Relaxed crystal structures

Ti7ReCo16Ge8 (Fm-3m), relaxed in r2SCAN:
{"group": "Fm-3m", "cell": {"a": 11.626}, "sites": [["Ti", "4a", 0, 0, 0], ["Ti", "24d", 0, 0.25, 0.25], ["Re", "4b", 0.5, 0.5, 0.5], ["Co", "32f", 0.125, 0.125, 0.125], ["Co", "32f", 0.3751, 0.3751, 0.3751], ["Ge", "8c", 0.25, 0.25, 0.25], ["Ge", "24e", 0.2482, 0, 0]]}

Ti7Co16PbGe8 (Fm-3m), relaxed in r2SCAN:
{"group": "Fm-3m", "cell": {"a": 11.701}, "sites": [["Ti", "4a", 0, 0, 0], ["Ti", "24d", 0, 0.25, 0.25], ["Co", "32f", 0.1254, 0.1254, 0.1254], ["Co", "32f", 0.3717, 0.3717, 0.3717], ["Pb", "4b", 0.5, 0.5, 0.5], ["Ge", "8c", 0.25, 0.25, 0.25], ["Ge", "24e", 0.2419, 0, 0]]}

CaTi7Co16Ge8 (Fm-3m), relaxed in r2SCAN:
{"group": "Fm-3m", "cell": {"a": 11.676}, "sites": [["Ca", "4a", 0, 0, 0], ["Ti", "4b", 0.5, 0.5, 0.5], ["Ti", "24d", 0, 0.25, 0.25], ["Co", "32f", 0.1308, 0.1308, 0.1308], ["Co", "32f", 0.3751, 0.3751, 0.3751], ["Ge", "8c", 0.25, 0.25, 0.25], ["Ge", "24e", 0.2519, 0, 0]]}

SrTi7Co16Ge8 (Fm-3m), relaxed in r2SCAN:
{"group": "Fm-3m", "cell": {"a": 11.739}, "sites": [["Sr", "4a", 0, 0, 0], ["Ti", "4b", 0.5, 0.5, 0.5], ["Ti", "24d", 0, 0.25, 0.25], ["Co", "32f", 0.1327, 0.1327, 0.1327], ["Co", "32f", 0.3749, 0.3749, 0.3749], ["Ge", "8c", 0.25, 0.25, 0.25], ["Ge", "24e", 0.2556, 0, 0]]}

Ti7WCo16Ge8 (Fm-3m), relaxed in r2SCAN:
{"group": "Fm-3m", "cell": {"a": 11.632}, "sites": [["Ti", "4a", 0, 0, 0], ["Ti", "24d", 0, 0.25, 0.25], ["W", "4b", 0.5, 0.5, 0.5], ["Co", "32f", 0.1251, 0.1251, 0.1251], ["Co", "32f", 0.3755, 0.3755, 0.3755], ["Ge", "8c", 0.25, 0.25, 0.25], ["Ge", "24e", 0.2477, 0, 0]]}

Ti7Co16Ge8Bi (Fm-3m), relaxed in r2SCAN:
{"group": "Fm-3m", "cell": {"a": 11.731}, "sites": [["Ti", "4a", 0, 0, 0], ["Ti", "24d", 0, 0.25, 0.25], ["Co", "32f", 0.1255, 0.1255, 0.1255], ["Co", "32f", 0.3713, 0.3713, 0.3713], ["Ge", "8c", 0.25, 0.25, 0.25], ["Ge", "24e", 0.2409, 0, 0], ["Bi", "4b", 0.5, 0.5, 0.5]]}

Ti7MoCo16Ge8 (Fm-3m), relaxed in r2SCAN:
{"group": "Fm-3m", "cell": {"a": 11.629}, "sites": [["Ti", "4a", 0, 0, 0], ["Ti", "24d", 0, 0.25, 0.25], ["Mo", "4b", 0.5, 0.5, 0.5], ["Co", "32f", 0.1249, 0.1249, 0.1249], ["Co", "32f", 0.3748, 0.3748, 0.3748], ["Ge", "8c", 0.25, 0.25, 0.25], ["Ge", "24e", 0.2485, 0, 0]]}
